Relaxed structures: amorphous Si38Al32Mg30 oxide

A learned potential made each cell by melting and quenching, and set its density. DFT then relaxed only the atoms.

A cell of the glass (Al10Mg9O48Si12), relaxed in r2SCAN:
79
Lattice="10.02 0 0 0 10.02 0 0 0 10.02" pbc="T T T"
O 9.262 6.755 0.101
Si 3.276 6.595 0.18
Si 9.074 8.345 0.203
Mg 3.874 9.365 0.431
O 0.515 9.032 0.675
O 4.069 5.31 0.794
Al 0.358 2.808 1.031
O 5.68 8.712 0.962
Al 7.357 2.264 1.105
Si 5.635 4.889 1.054
O 2.879 7.734 1.294
O 5.91 3.32 1.54
O 0.831 4.629 1.546
O 8.278 8.624 1.644
O 3.715 0.814 1.801
O 8.813 2.765 2.003
Si 6.815 9.21 1.978
O 6.81 0.832 2.068
Al 1.36 8.236 2.051
O 6.15 5.913 2.187
O 1.318 1.992 2.342
Mg 5.197 1.811 2.745
Si 2.453 0.99 2.813
Si 1.115 5.206 3.033
O 0.914 6.823 3.019
O 1.959 9.464 3.234
O 2.692 4.861 3.326
O 6.534 8.618 3.517
Al 5.943 6.936 3.575
Al 8.959 3.035 3.779
O 0.176 4.357 4.11
O 3.226 1.596 4.179
O 4.217 6.89 4.23
O 7.403 3.596 4.343
Si 3.604 5.384 4.544
O 5.748 1.119 4.571
O 9.117 1.504 4.749
O 4.876 4.35 4.791
Mg 2.828 8.4 4.78
O 6.825 6.127 4.896
Mg 7.545 9.981 4.961
Si 6.483 4.54 5.213
Si 4.328 1.086 5.286
O 2.663 5.336 5.842
O 8.962 8.488 5.877
O 3.94 9.622 5.901
Mg 0.615 4.643 6.207
O 1.772 7.868 6.274
Si 9.163 1.631 6.395
Mg 7.939 6.834 6.384
O 4.165 1.87 6.726
O 7.793 0.835 6.821
O 9.276 3.186 6.819
O 6.643 4.383 6.832
Si 0.214 7.906 6.775
O 9.786 6.308 6.889
Mg 3.459 3.695 6.991
O 0.398 1.081 7.308
Mg 2.852 6.514 7.542
Al 4.049 0.264 7.623
O 1.697 3.666 7.566
O 4.387 5.15 7.825
O 6.563 6.794 7.753
Si 5.966 5.315 8.039
O 0.323 8.609 8.248
Al 0.402 2.797 8.29
O 5.583 9.895 8.336
Al 7.248 0.495 8.483
O 2.823 0.031 8.812
Al 1.041 0.103 8.835
O 4.085 7.479 9.098
Mg 6.051 8.082 9.115
O 7.959 9.015 9.196
O 1.941 6.083 9.398
O 7.525 1.823 9.506
O 9.811 3.883 9.561
O 6.362 4.978 9.603
O 0.694 1.635 9.704
Al 0.365 5.46 9.98

A cell of the glass (Al10Mg10O49Si12), relaxed in r2SCAN:
81
Lattice="10.0925 0 0 0 10.0925 0 0 0 10.0925" pbc="T T T"
O 1.405 9.845 0.206
O 6.242 0.744 0.591
O 8.482 7.992 0.589
O 7.472 5.571 0.839
O 4.212 2.828 0.869
O 7.783 2.957 0.854
Mg 4.089 6.252 0.883
Si 2.746 9.18 0.946
O 9.953 4.459 0.981
Al 0.155 0.608 1.24
Si 8.389 4.33 1.373
O 3.674 0.206 1.645
Al 4.987 1.391 1.556
Al 1.399 4.143 1.652
O 2.342 5.64 1.694
O 1.113 1.98 1.903
O 5.181 7 2.218
Al 8.961 8.146 2.234
O 2.329 8.359 2.293
O 9.469 9.824 2.539
O 8.293 4.376 3.015
Al 1.723 6.812 2.95
O 10.052 6.951 2.958
O 7.602 7.828 3.3
O 5.207 1.375 3.369
Si 1.327 2.184 3.535
O 1.547 3.805 3.47
Si 6.018 7.432 3.471
Mg 3.634 9.745 3.649
O 9.952 1.989 4.229
Mg 8.643 6.188 4.242
Mg 8.8 0.359 4.347
O 2.445 1.327 4.304
Al 8.742 3.294 4.309
O 5.243 8.587 4.325
O 6.34 6.135 4.504
Si 5.859 2.139 4.62
O 7.48 2.056 4.606
O 2.21 6.446 4.619
O 5.378 3.673 4.681
O 9.337 4.547 5.348
Mg 1.338 4.75 5.327
O 2.952 8.976 5.409
Si 5.607 5.062 5.486
O 0.207 9.266 5.485
O 7.742 9.475 5.88
Al 3.269 7.152 5.964
O 5.3 1.424 6.063
O 4.203 5.59 6.085
Mg 5.754 9.134 6.137
O 8.991 7.07 6.171
Mg 2.813 1.66 6.263
Si 1.627 9.071 6.348
Si 9.018 8.658 6.416
O 2.07 3.389 6.629
O 6.579 4.908 6.778
Mg 8.548 5.169 7.079
O 1.782 7.596 7.072
O 4.633 7.721 7.235
O 1.793 0.252 7.352
Si 5.61 1.502 7.776
O 0.441 4.947 7.822
O 9.625 9.03 7.905
Si 1.198 3.532 8.022
Mg 5.333 5.906 7.967
O 5.327 10.016 8.03
Mg 0.195 6.898 8.108
O 0.303 2.212 8.197
O 7.047 1.943 8.27
O 4.366 2.452 8.278
Al 0.336 0.479 8.585
O 8.464 6.358 8.643
Al 4.924 8.5 8.823
O 2.212 3.556 9.39
O 4.41 4.976 9.41
O 6.135 7.304 9.375
Si 3.861 3.455 9.529
O 9.203 0.786 9.943
Si 7.65 6.846 9.927
Al 7.581 1.565 9.95
O 3.596 8.258 9.981

A cell of the glass (Al10Mg9O48Si12), relaxed in r2SCAN:
79
Lattice="10.02 0 0 0 10.02 0 0 0 10.02" pbc="T T T"
Si 4.198 6.583 0.118
O 5.289 5.434 0.264
Al 4.649 9.77 0.263
O 4.795 8.057 0.545
O 3.009 0.406 0.553
Si 9.22 1.012 0.654
Mg 0.219 3.856 0.861
Si 2.923 2 0.965
Mg 1.396 9.176 0.969
O 6.082 2.858 1.15
O 9.676 5.771 1.304
O 8.947 2.443 1.394
O 3.149 6.298 1.377
O 1.664 2.729 1.631
O 5.645 0.24 1.728
O 9.671 9.93 1.829
Si 5.498 1.796 2.198
Mg 6.071 8.378 2.324
O 3.873 1.994 2.358
O 7.867 7.776 2.496
O 2.247 8.493 2.644
Si 3.156 7.195 2.724
Al 9.063 6.458 2.78
Mg 8.003 3.021 3.041
Al 9.039 8.955 3.151
O 4.627 7.577 3.342
Mg 2.231 2.597 3.534
O 6.173 2.231 3.609
O 8.762 4.94 3.629
O 0.008 7.617 3.733
O 2.595 6.352 4.054
O 3.797 3.881 4.287
O 1.303 4.203 4.363
O 9.198 2.711 4.565
O 8.647 9.898 4.582
O 6.19 9.128 4.708
Si 9.685 4.229 4.799
Mg 1.595 8.128 4.782
O 1.774 1.334 4.926
Si 2.702 4.931 4.863
Al 5.207 2.957 4.954
Al 4.709 8.295 5.008
O 3.31 9.35 5.234
Si 7.506 9.338 5.641
Mg 9.804 1.249 5.686
O 6.389 3.824 5.82
Si 2.974 0.791 5.861
O 4.331 1.741 5.881
O 9.656 4.939 6.208
O 7.936 7.87 6.23
O 4.51 7.198 6.306
O 2.926 5.129 6.442
O 1.87 7.453 6.676
O 7.316 0.402 6.814
O 0.223 9.844 7.03
Si 3.213 6.648 7.079
O 0.408 2.481 7.251
Si 6.728 4.209 7.352
O 2.669 0.879 7.487
O 6.7 5.826 7.502
Al 9.728 4.002 7.703
Si 7.573 7.164 7.683
Mg 0.449 8.129 7.793
Al 0.947 1.046 8.028
Mg 4.329 1.923 7.982
O 8.055 3.65 8.033
O 5.503 3.523 8.222
O 9.017 6.833 8.359
Al 6.973 10.006 8.493
O 6.826 8.27 8.559
O 3.482 6.566 8.686
O 5.325 0.51 8.899
O 0.485 4.701 9.125
Al 0.064 6.339 9.71
O 0.976 7.828 9.686
O 8.011 0.512 9.777
O 0.576 1.01 9.755
O 3.672 2.832 9.824
Al 5.233 3.757 9.935

A cell of the glass (Al10Mg10O49Si12), relaxed in r2SCAN:
81
Lattice="10.0925 0 0 0 10.0925 0 0 0 10.0925" pbc="T T T"
O 3.205 5.53 0.149
O 9.703 8.916 0.093
O 4.173 8.117 0.262
O 6.451 6.762 0.419
O 7.712 3.488 0.597
O 0.239 3.848 0.567
Si 0.989 9.359 0.803
O 9.127 6.518 0.926
O 1.736 7.875 1.13
O 3.678 1.042 1.301
Si 5.364 7.68 1.265
O 4.187 3.701 1.441
Si 9.039 3.535 1.521
O 6.081 9.056 1.736
O 0.892 0.053 2.166
Al 3.8 5.175 2.346
O 9.615 2.411 2.547
Si 8.769 6.309 2.5
O 4.779 6.694 2.457
O 5.944 1.661 2.617
Al 4.335 2.371 2.552
O 8.896 4.722 2.666
O 2.106 5.43 2.796
Al 1.543 7.079 2.758
Mg 2.829 0.09 2.857
Si 6.213 0.108 2.926
Mg 1.26 3.484 3.205
O 7.478 6.943 3.18
O 9.962 7.123 3.285
Mg 9.496 0.693 3.368
O 2.813 2.003 3.46
O 7.683 9.953 3.593
O 2.264 8.377 3.724
O 4.328 4.169 3.791
O 4.845 9.833 3.804
Mg 5.877 6.77 4.325
Mg 8.574 8.299 4.342
O 0.099 9.49 4.865
Si 1.542 8.843 5.134
O 1.114 3.246 5.179
Mg 2.67 2.029 5.386
Si 4.55 4.291 5.416
Al 4.421 9.407 5.418
O 5.958 5.102 5.504
O 4.462 7.675 5.455
O 2.69 9.992 5.623
O 7.439 7.659 5.808
O 4.403 2.768 6.029
O 9.38 5.118 6.079
O 3.379 5.181 6.132
O 1.579 7.482 6.07
Si 0.023 3.668 6.287
O 9.089 2.412 6.391
Mg 7.541 5.675 6.388
Al 3.294 6.868 6.448
O 5.517 9.939 6.67
Al 7.015 8.959 6.917
O 8.241 0.018 7.318
Mg 0.54 6.147 7.254
Mg 5.277 1.859 7.581
Si 8.594 1.534 7.701
O 0.778 4.03 7.731
O 7.197 2.29 8.135
O 3.348 7.466 8.067
O 6.286 7.985 8.244
O 6.987 5.262 8.369
Mg 4.582 8.918 8.534
O 8.587 7.124 8.616
O 4.163 0.714 8.751
O 9.752 1.727 8.806
O 5.083 3.433 8.958
O 0.96 6.843 9.048
Si 7.015 6.759 9.007
Al 0.717 3.043 9.212
Al 6.797 3.647 9.219
O 2.472 2.604 9.547
Al 2.725 7.101 9.705
Si 9.697 7.345 9.778
O 1.904 10.082 9.773
Si 3.115 1.075 9.897
Al 3.727 3.936 9.872

A cell of the glass (Al10Mg9O48Si12), relaxed in r2SCAN:
79
Lattice="10.02 0 0 0 10.02 0 0 0 10.02" pbc="T T T"
O 9.557 8.146 0.072
O 9.162 1.09 0.257
O 4.388 6.171 0.272
O 2.055 8.462 0.482
O 2.425 3.438 0.781
O 5.825 8.114 1.112
O 9.543 3.796 1.164
Si 0.672 7.947 1.198
Al 6.149 9.734 1.431
Si 5.318 6.691 1.512
Al 6.054 3.865 1.602
O 4.913 0.912 1.711
O 0.812 6.464 1.74
O 6.412 5.572 1.794
Mg 8.977 0.363 2.057
Si 2.873 3.404 2.332
O 4.425 3.836 2.438
Si 8.961 3.319 2.539
O 0.272 8.939 2.486
O 7.325 3.229 2.667
O 7.221 9.73 2.836
O 4.409 6.834 2.923
O 2.656 1.917 3.031
O 9.581 1.902 3.106
Al 0.665 5.577 3.208
Al 4.196 0.963 3.277
O 2.133 4.508 3.294
O 9.312 4.532 3.628
O 4.087 9.335 3.877
Mg 1.083 1.382 4.111
Mg 4.021 5.107 4.06
Al 0.232 8.501 4.239
Si 4.363 7.82 4.272
O 5.044 1.987 4.392
Mg 7.48 4.444 4.489
O 0.701 6.841 4.451
Al 7.116 9.203 4.539
O 5.675 5.01 4.981
O 5.918 7.818 4.995
O 8.784 9.066 4.973
O 1.383 9.598 4.996
O 3.448 6.885 5.242
Si 6.166 1.956 5.509
O 7.56 2.763 5.517
O 6.676 0.423 5.73
O 7.827 5.955 6.12
Al 6.058 6.264 6.089
Mg 1.638 6.526 6.141
O 0.533 1.715 6.201
O 2.773 3.489 6.253
Mg 8.535 1.076 6.391
O 0.31 4.835 6.371
Al 1.66 0.285 6.554
O 3.237 0.952 6.574
Al 1.071 3.326 6.742
O 5.379 2.556 6.883
Si 3.748 2.403 6.982
Si 9.065 5.621 7.132
O 9.932 7.007 7.447
O 5.308 5.973 7.7
O 1.391 9.303 8.036
O 8.63 9.694 7.988
O 7.995 2.071 8.209
Mg 6.727 3.655 8.263
O 8.475 4.711 8.316
O 3.287 7.606 8.285
Al 9.789 8.462 8.421
O 1.072 3.234 8.525
O 3.6 2.66 8.614
O 2.843 5.133 8.611
Si 4.063 6.241 8.722
Si 8.081 0.733 9.149
Si 2.733 8.933 9.103
O 3.755 0.062 9.237
Si 2.473 3.678 9.222
Mg 9.318 3.163 9.451
Mg 4.899 1.507 9.826
O 6.686 0.341 9.863
O 5.949 3.237 10.007

A cell of the glass (Al10Mg10O49Si12), relaxed in r2SCAN:
81
Lattice="10.0925 0 0 0 10.0925 0 0 0 10.0925" pbc="T T T"
Mg 4.086 6.594 0.056
O 7.516 2.93 0.191
O 1.877 7.318 0.229
O 7.07 8.779 0.443
O 0.556 2.316 0.551
O 6.028 6.174 0.685
O 4.041 8.534 0.667
Si 2.452 8.843 0.669
Si 8.607 8.674 0.906
Mg 5.537 9.81 0.931
O 9.346 10.09 1.032
O 3.398 2.358 1.126
O 3.95 5.125 1.614
Si 7.259 2.827 1.743
Si 5.55 5.476 2.013
O 6.524 1.387 2.136
Al 0.3 2.556 2.24
Al 3.144 3.71 2.183
O 2.09 9.303 2.208
O 6.338 4.048 2.345
O 8.762 7.904 2.292
O 1.361 4.108 2.437
O 8.667 2.848 2.62
O 1.09 6.768 3.038
Mg 2.97 0.905 3.051
O 5.452 6.392 3.328
O 4.778 10.091 3.365
O 1.035 1.56 3.493
Si 6.229 0.697 3.634
Si 1.223 5.314 3.604
Al 1.41 8.383 3.564
O 3.545 2.877 3.695
Al 8.54 8.486 3.887
O 7.258 9.642 4.008
Mg 4.499 8.058 4.183
O 2.631 5.172 4.43
O 0.022 9.229 4.383
Mg 8.225 2.94 4.533
O 9.988 4.901 4.457
O 6.436 1.937 4.69
O 2.674 8.434 4.715
O 8.212 7.043 4.789
Al 0.449 0.794 5.01
Si 3.338 3.828 5.034
Mg 5.982 5.68 5.055
O 7.602 4.59 5.307
Si 8.808 5.679 5.311
O 4.854 4.074 5.631
O 9.201 1.736 5.671
O 5.168 7.213 5.808
O 2.369 3.213 6.121
O 1.708 0.582 6.231
Al 5.723 2.595 6.176
Mg 2.143 8.737 6.605
O 4.522 1.483 6.747
O 9.355 5.91 6.803
Al 2.78 1.749 6.961
Si 5.011 7.705 7.331
Al 8.803 2.006 7.373
O 3.868 8.858 7.43
O 7.022 2.623 7.451
O 1.087 7.694 7.8
O 6.347 8.524 7.835
Mg 5.245 0.061 7.934
O 9.602 3.511 7.906
Si 9.166 5.051 8.131
O 9.525 0.892 8.405
O 4.86 6.509 8.397
O 2.69 2.34 8.67
O 7.636 5.181 8.657
Al 6.67 3.672 8.962
Mg 1.054 3.413 9.144
O 0.314 5.495 9.155
Si 0.65 7.18 9.202
O 4.96 3.537 9.28
Mg 6.821 7.174 9.282
O 4.883 0.926 9.621
Si 4.015 2.28 9.687
O 9.311 7.737 9.79
O 1.779 9.92 9.796
Al 0.244 0.701 9.898
